Relaxed crystal structures

EuFeO2 (P4/mmm), relaxed in r2SCAN:
{"group": "P4/mmm", "cell": {"a": 3.927, "c": 3.337}, "sites": [["Fe", "1a", 0, 0, 0], ["Eu", "1d", 0.5, 0.5, 0.5], ["O", "2f", 0, 0.5, 0]]}

EuPdO2 (P4/mmm), relaxed in r2SCAN:
{"group": "P4/mmm", "cell": {"a": 4.086, "c": 3.273}, "sites": [["Pd", "1a", 0, 0, 0], ["Eu", "1d", 0.5, 0.5, 0.5], ["O", "2f", 0, 0.5, 0]]}

EuMnO2 (P4/mmm), relaxed in r2SCAN:
{"group": "P4/mmm", "cell": {"a": 3.932, "c": 3.401}, "sites": [["Mn", "1a", 0, 0, 0], ["Eu", "1d", 0.5, 0.5, 0.5], ["O", "2f", 0, 0.5, 0]]}

EuCrO2 (P4/mmm), relaxed in r2SCAN:
{"group": "P4/mmm", "cell": {"a": 3.928, "c": 3.373}, "sites": [["Cr", "1a", 0, 0, 0], ["Eu", "1d", 0.5, 0.5, 0.5], ["O", "2f", 0, 0.5, 0]]}

EuCrO2 (P4/mmm), relaxed in HSE06:
{"group": "P4/mmm", "cell": {"a": 3.971, "c": 3.423}, "sites": [["Cr", "1a", 0, 0, 0], ["Eu", "1d", 0.5, 0.5, 0.5], ["O", "2f", 0, 0.5, 0]]}

CaEuO2 (P4/mmm), relaxed in r2SCAN:
{"group": "P4/mmm", "cell": {"a": 3.49, "c": 4.946}, "sites": [["Ca", "1a", 0, 0, 0], ["Eu", "1d", 0.5, 0.5, 0.5], ["O", "1c", 0.5, 0.5, 0], ["O", "1b", 0, 0, 0.5]]}

EuCdO2 (R-3m), relaxed in r2SCAN:
{"group": "R-3m", "cell": {"a": 3.53, "c": 16.527}, "sites": [["Cd", "3a", 0, 0, 0], ["Eu", "3b", 0, 0, 0.5], ["O", "6c", 0, 0, 0.2517]]}

EuCoO2 (P4/mmm), relaxed in r2SCAN:
{"group": "P4/mmm", "cell": {"a": 3.866, "c": 3.288}, "sites": [["Co", "1a", 0, 0, 0], ["Eu", "1d", 0.5, 0.5, 0.5], ["O", "2f", 0, 0.5, 0]]}
